Relaxed structures: F-43m GaP(110) on P-43m Cu3NbSe4(110)

2 cells of GaP(110) on 1 of Cu3NbSe4(110), with [001] along [001]; the film is strained by +3.5% and +3.5% in the plane and −1.5% along its normal. The learned potential PET-MAD placed the film on the substrate, for up to three pairs of terminations. DFT then relaxed up to 6 Å on each side of the interface, with the rest of the substrate held and the rest of the film rigid, and the same atoms of each slab alone.

The interface (18 Cu, 20 Ga, 6 Nb, 20 P and 24 Se atoms), relaxed in r2SCAN+rVV10:
88
Lattice="5.6223 0 0 0 7.9511 0 0 0 57.6" pbc="T T F"
Se 4.296 0.237 7.298
Cu 3.053 2.118 7.792
Cu 0.006 0.035 9.316
Se 1.396 5.998 9.269
Nb 2.812 7.944 9.268
Se 1.383 2.058 9.407
Cu 2.852 1.959 11.328
Se 4.225 3.978 11.283
Cu 2.759 5.951 11.265
Se 4.208 7.911 11.282
Se 1.397 1.975 13.28
Cu 0 3.976 13.28
Nb 2.811 3.976 13.28
Se 1.397 5.976 13.28
Se 4.226 0 15.255
Cu 2.811 1.988 15.268
Se 4.226 3.976 15.28
Cu 2.811 5.963 15.268
Cu 0 0 17.255
Nb 2.811 0 17.255
Se 1.397 2 17.255
Se 1.397 5.951 17.255
Cu 2.811 1.988 19.243
Se 4.226 3.976 19.23
Cu 2.811 5.963 19.243
Se 4.226 0 19.256
Se 1.397 1.975 21.231
Cu 0 3.976 21.231
Nb 2.811 3.976 21.231
Se 1.397 5.976 21.231
Se 4.226 0 23.206
Cu 2.811 1.988 23.218
Se 4.226 3.976 23.231
Cu 2.811 5.963 23.218
Cu 0 0 25.206
Nb 2.811 0 25.206
Se 1.397 2 25.206
Se 1.397 5.951 25.206
Se 4.226 0.003 27.204
Cu 2.797 1.999 27.188
Se 4.246 3.962 27.168
Cu 2.847 5.939 27.175
Cu 0.041 3.994 29.146
Se 1.42 5.974 29.144
Se 1.436 2.017 29.176
Nb 2.853 3.962 29.186
Se 4.258 4.139 31.193
Cu 2.449 5.691 31.272
P 1.421 2.124 32.955
P 1.327 6.116 33.112
Ga 0.108 4.052 33.346
Ga 0.242 0.217 33.533
P 4.071 0.145 35.022
Ga 2.688 2.136 34.959
P 4.087 4.101 35.029
Ga 2.74 6.086 35.009
Ga 5.543 0.144 36.93
P 1.3 2.127 36.912
Ga 5.538 4.108 36.925
P 1.294 6.101 36.916
P 4.098 0.139 38.812
Ga 2.723 2.126 38.812
P 4.098 4.114 38.812
Ga 2.723 6.102 38.812
Ga 5.534 0.138 40.705
P 1.287 2.126 40.705
Ga 5.534 4.114 40.705
P 1.287 6.102 40.705
P 4.098 0.139 42.598
Ga 2.723 2.126 42.598
P 4.098 4.114 42.598
Ga 2.723 6.102 42.598
Ga 5.534 0.138 44.491
P 1.287 2.126 44.491
Ga 5.534 4.114 44.491
P 1.287 6.102 44.491
P 4.119 0.139 46.391
Ga 2.734 2.127 46.363
P 4.119 4.115 46.391
Ga 2.734 6.102 46.363
Ga 5.536 0.137 48.332
P 1.279 2.125 48.274
Ga 5.536 4.113 48.332
P 1.279 6.1 48.274
Ga 3.103 2.122 49.741
Ga 3.103 6.098 49.741
P 4.225 0.133 50.315
P 4.225 4.109 50.315

The strained slab of F-43m GaP(110) alone (20 Ga and 20 P atoms), relaxed in r2SCAN+rVV10:
40
Lattice="5.6223 0 0 0 7.9511 0 0 0 30.72" pbc="T T F"
P 1.402 2.127 6.698
P 1.402 6.102 6.699
Ga 0.285 0.139 7.276
Ga 0.285 4.115 7.276
P 4.083 0.138 8.739
Ga 2.721 2.126 8.676
P 4.083 4.114 8.739
Ga 2.721 6.102 8.678
Ga 5.544 0.136 10.646
P 1.306 2.123 10.62
Ga 5.543 4.111 10.647
P 1.304 6.098 10.621
P 4.095 0.131 12.52
Ga 2.72 2.119 12.52
P 4.095 4.107 12.52
Ga 2.72 6.094 12.52
Ga 5.531 0.131 14.413
P 1.284 2.119 14.413
Ga 5.531 4.106 14.413
P 1.284 6.094 14.413
P 4.095 0.131 16.305
Ga 2.72 2.119 16.305
P 4.095 4.107 16.305
Ga 2.72 6.094 16.305
Ga 5.531 0.131 18.198
P 1.284 2.119 18.198
Ga 5.531 4.106 18.198
P 1.284 6.094 18.198
P 4.117 0.132 20.098
Ga 2.731 2.119 20.071
P 4.117 4.107 20.098
Ga 2.731 6.095 20.071
Ga 5.534 0.13 22.039
P 1.276 2.117 21.981
Ga 5.534 4.105 22.039
P 1.276 6.093 21.981
Ga 3.1 2.115 23.448
Ga 3.1 6.09 23.448
P 4.222 0.126 24.022
P 4.222 4.101 24.022
